Relaxed surfaces of AgNaIn2Se4 (R-3m)

Miller indices refer to the conventional cell with roughly a = 4.0 Å, c = 40.4 Å. A slab's termination, or an adsorbate's site, needn't be the most stable one. Unless it was free, the lattice is the bulk crystal's, which may come from another functional.

A (01-15) slab (8 Ag, 16 In, 8 Na and 32 Se atoms), relaxed in r2SCAN+rVV10 with the first 22 atoms held:
64
Lattice="7.918 0 0 1.9795 14.6483 0 0 0 27.4478" pbc="T T F"
Se 1.979 7.524 11.839
Se 5.938 7.524 11.839
Na 3.959 5.318 12.145
Na 7.918 5.318 12.145
Se 1.979 3.112 12.452
Se 5.938 3.112 12.452
In 3.959 1.245 12.902
In 7.918 1.245 12.902
Se 3.959 13.989 13.337
Se 7.918 13.989 13.337
Ag 1.979 11.973 13.724
Ag 5.938 11.973 13.724
Se 3.959 9.957 14.111
Se 7.918 9.957 14.111
In 1.979 8.054 14.546
In 5.938 8.054 14.546
Se 3.959 6.186 14.996
Se 7.918 6.186 14.996
Na 1.979 3.98 15.302
Na 5.938 3.98 15.302
Se 3.959 1.775 15.609
Se 7.918 1.775 15.609
Se 7.973 12.144 7.215
Se 3.944 12.277 7.543
In 2.001 10.604 8.367
In 5.927 10.676 8.392
Se 3.981 8.738 8.638
Ag 9.687 13.604 8.599
Se 7.893 8.795 8.712
Na 1.969 6.615 8.929
Na 5.925 6.601 8.938
Se 3.939 4.375 9.01
Se 7.889 4.497 9.117
Ag 6.977 13.362 9.309
In 5.917 2.825 9.831
In 1.941 2.85 9.817
Se 3.909 0.862 10.145
Se 7.912 0.973 10.056
Ag 4.101 13.302 10.233
Se 2.033 11.29 10.99
Se 5.963 11.287 11.028
In 3.956 9.378 11.379
In 7.944 9.4 11.441
In 7.892 14.546 16.007
In 3.962 14.569 16.069
Se 1.955 12.659 16.42
Se 5.885 12.657 16.458
Ag 3.817 10.645 17.215
Se 2.03 8.437 17.303
Se 5.945 8.326 17.392
In 3.997 6.448 17.631
In 7.939 6.473 17.617
Ag 8.859 10.585 18.138
Se 5.968 4.801 18.331
Se 2 4.924 18.438
Na 3.97 2.684 18.518
Na 7.932 2.697 18.51
Se 5.964 0.503 18.736
Se 1.957 0.56 18.81
Ag 6.149 10.343 18.848
In 1.991 13.271 19.056
In 5.917 13.342 19.081
Se 3.974 11.67 19.905
Se 7.863 11.803 20.233

A (01-12) slab (8 Ag, 16 In, 8 Na and 32 Se atoms), relaxed in r2SCAN+rVV10:
64
Lattice="7.918 0 0 0 13.6801 0 0 0 28.3415" pbc="T T F"
Na 0.019 6.271 7.451
Se 7.819 10.728 7.87
Se 1.964 4.261 8
Se 5.962 4.327 8.018
Se 3.892 11.072 8.296
Ag 6.374 12.598 8.802
In 7.895 2.92 9.132
In 3.95 2.993 9.112
In 5.872 9.551 9.321
In 1.984 9.549 9.373
Se 1.897 1.044 9.74
Se 5.824 1.131 9.76
Se 0.024 7.752 9.934
Ag 1.027 12.319 9.883
Se 3.951 7.759 9.993
Ag 3.94 12.645 10.519
Na 1.975 5.685 10.678
Na 5.917 5.706 10.693
Se 3.934 3.724 11.671
Se 7.88 3.725 11.694
Se 1.872 10.665 11.843
Se 5.916 10.651 11.765
In 1.929 1.886 12.35
In 5.922 1.912 12.448
In 3.975 8.889 12.578
In 7.86 8.915 12.614
Se 3.92 0.14 13.083
Se 7.882 0.179 13.271
Se 1.94 7.21 13.359
Se 5.952 7.186 13.406
Ag 5.931 11.953 14.133
Na 3.944 5.132 14.159
Na 7.903 5.111 14.183
Ag 1.972 11.97 14.209
Se 1.993 3.057 14.936
Se 5.899 3.033 14.982
Se 3.923 10.064 15.071
Se 7.879 10.102 15.259
In 3.901 1.328 15.727
In 0.016 1.354 15.764
In 1.963 8.33 15.893
In 5.888 8.357 15.992
Se 5.831 13.258 16.498
Se 3.921 6.518 16.647
Se 1.957 13.272 16.577
Se 7.893 6.519 16.671
Na 1.958 4.537 17.649
Na 5.934 4.558 17.663
Ag 7.899 11.278 17.823
Se 7.91 2.484 18.349
Se 3.983 2.491 18.408
Ag 4.986 11.604 18.459
Se 1.865 9.112 18.581
Se 5.856 9.199 18.602
In 1.913 0.692 19.02
In 5.943 0.693 18.969
In 3.936 7.323 19.21
In 7.909 7.25 19.23
Ag 2.415 11.325 19.54
Se 7.851 12.85 20.045
Se 2.003 5.916 20.324
Se 5.923 5.982 20.342
Se 3.86 13.195 20.472
Na 3.978 3.971 20.891

A (0 1 -1 11) slab (10 Ag, 20 In, 10 Na and 40 Se atoms), relaxed in r2SCAN+rVV10 with the first 30 atoms held:
80
Lattice="7.918 0 0 1.9795 18.438 0 0 0 27.3603" pbc="T T F"
Se 1.979 4.101 11.499
Se 5.938 4.101 11.499
In 3.959 6.038 11.742
In 7.918 6.038 11.742
Se 1.979 7.947 11.959
Se 5.938 7.947 11.959
Na 3.959 10.124 12.426
Na 7.918 10.124 12.426
Se 1.979 12.302 12.893
Se 5.938 12.302 12.893
In 3.959 14.211 13.11
In 7.918 14.211 13.11
Se 1.979 16.148 13.353
Se 5.938 16.148 13.353
Ag 3.959 18.175 13.68
Ag 7.918 18.175 13.68
Se 3.959 1.763 14.007
Se 7.918 1.763 14.007
In 1.979 3.701 14.25
In 5.938 3.701 14.25
Se 3.959 5.609 14.467
Se 7.918 5.609 14.467
Na 1.979 7.787 14.934
Na 5.938 7.787 14.934
Se 3.959 9.964 15.401
Se 7.918 9.964 15.401
In 1.979 11.873 15.618
In 5.938 11.873 15.618
Se 3.959 13.81 15.861
Se 7.918 13.81 15.861
Na 7.98 15.233 7.48
Se 4.581 2.455 7.832
Se 0.651 2.589 7.834
Se 2.036 17.203 7.848
Se 5.898 17.111 7.876
In 5.981 0.373 8.323
In 2.12 0.553 8.323
Ag 2.264 4.413 8.632
Ag 6.173 4.355 8.643
Se 7.722 6.446 8.934
Se 3.788 6.476 8.933
Se 4.139 10.229 9.186
Se 8.095 10.232 9.169
In 2.103 8.462 9.369
In 6.065 8.454 9.366
Na 2.07 12.39 9.952
Na 5.969 12.407 9.952
Ag 7.704 2.333 10.34
Se 7.924 14.629 10.282
Ag 3.835 2.378 10.417
Se 3.953 14.644 10.359
In 2.039 16.579 10.649
In 5.938 16.548 10.655
Se 2.13 0.13 10.953
Se 6.086 0.093 10.968
Se 3.812 17.818 16.392
Se 7.767 17.781 16.407
In 7.858 1.332 16.712
In 3.96 1.363 16.706
Ag 6.062 15.533 16.943
Se 5.945 3.267 17.001
Ag 2.194 15.578 17.02
Se 1.974 3.282 17.078
Na 3.928 5.504 17.408
Na 7.827 5.521 17.408
In 7.795 9.45 17.992
In 3.832 9.457 17.995
Se 1.802 7.679 18.191
Se 5.759 7.682 18.175
Se 6.11 11.435 18.427
Se 2.175 11.465 18.426
Ag 7.634 13.498 18.728
Ag 3.725 13.556 18.717
In 7.778 17.358 19.038
In 3.916 17.538 19.038
Se 7.862 0.709 19.512
Se 4 0.801 19.484
Se 9.247 15.322 19.526
Se 5.316 15.457 19.529
Na 1.918 2.678 19.881

A (11-23) slab (12 Ag, 24 In, 12 Na and 48 Se atoms), relaxed in r2SCAN+rVV10 with the first 34 atoms held:
96
Lattice="13.6801 0 0 1.1457 13.6664 0 0 0 26.5711" pbc="T T F"
Na 6.267 5.209 11.327
Na 6.84 12.042 11.327
Se 7.77 0.495 11.605
Se 8.343 7.329 11.605
In 9.483 2.646 11.829
In 10.056 9.479 11.829
Se 11.235 4.792 12.059
Se 11.808 11.626 12.059
Ag 12.534 0.096 12.306
Ag 13.107 6.929 12.306
Se 0.727 2.233 12.554
Se 1.3 9.066 12.554
In 2.478 4.38 12.784
In 3.051 11.213 12.784
Se 4.192 6.53 13.008
Se 4.765 13.363 13.008
Na 5.694 1.816 13.286
Na 6.267 8.65 13.286
Se 7.77 3.936 13.563
Se 8.343 10.769 13.563
In 9.483 6.086 13.787
In 10.056 12.919 13.787
Se 10.662 1.4 14.017
Se 11.235 8.233 14.017
Ag 12.534 3.537 14.265
Ag 13.107 10.37 14.265
Se 0.727 5.673 14.512
Se 1.3 12.507 14.512
In 1.906 0.987 14.742
In 2.478 7.82 14.742
Se 3.619 3.137 14.967
Se 4.192 9.97 14.967
Na 5.694 5.257 15.244
Na 6.267 12.09 15.244
Se 11.332 4.521 7.275
Ag 13.547 3.48 7.464
Se 9.119 7.534 7.466
Na 7.6 12.271 7.469
Se 8.428 0.59 7.584
Se 2.033 2.426 7.951
Se 12.225 11.402 8.043
In 9.942 2.566 8.185
In 10.614 9.448 8.267
Se 2.061 9.196 8.566
Se 5.236 13.093 8.857
Se 4.742 6.363 9.019
In 3.099 4.43 9.146
Na 6.893 8.389 9.22
In 3.567 11.135 9.229
Na 6.365 1.751 9.289
Se 8.303 4.008 9.662
Ag 12.483 4.908 9.692
In 9.847 6.209 9.66
Se 8.767 10.786 9.667
In 10.671 12.845 9.712
Ag 13.853 2.104 9.912
Ag 13.732 10.296 10.024
Se 11.279 1.336 10.094
Se 11.826 8.063 10.196
Se 1.264 5.624 10.607
Se 1.85 12.596 10.606
In 3.077 7.792 10.655
In 2.652 0.806 10.774
Se 4.264 2.933 11.038
Se 4.893 9.836 11.107
Se 7.068 0.63 15.464
Se 7.698 7.533 15.533
In 9.31 9.66 15.798
In 8.884 2.674 15.916
Se 10.698 4.842 15.964
Se 11.257 11.537 15.965
Se 13.815 2.403 16.375
Ag 11.909 0.17 16.548
Se 14.362 9.13 16.477
Ag 11.788 8.362 16.659
In 2.115 4.257 16.911
Ag 13.158 5.558 16.879
Se 3.659 6.458 16.909
In 2.436 11.288 16.859
Se 4.34 13.347 16.904
Na 5.596 8.715 17.282
In 9.54 12.997 17.342
Na 5.068 2.077 17.351
In 8.863 6.036 17.425
Se 7.219 4.103 17.552
Se 7.871 11.04 17.714
Se 9.9 1.27 18.005
In 1.348 1.018 18.304
In 2.02 7.9 18.386
Se 14.562 12.73 18.528
Se 9.928 8.04 18.62
Se 3.534 9.875 18.987
Se 2.843 2.932 19.105
Ag 12.095 6.986 19.107
Na 5.507 11.861 19.102
Se 0.629 5.945 19.296
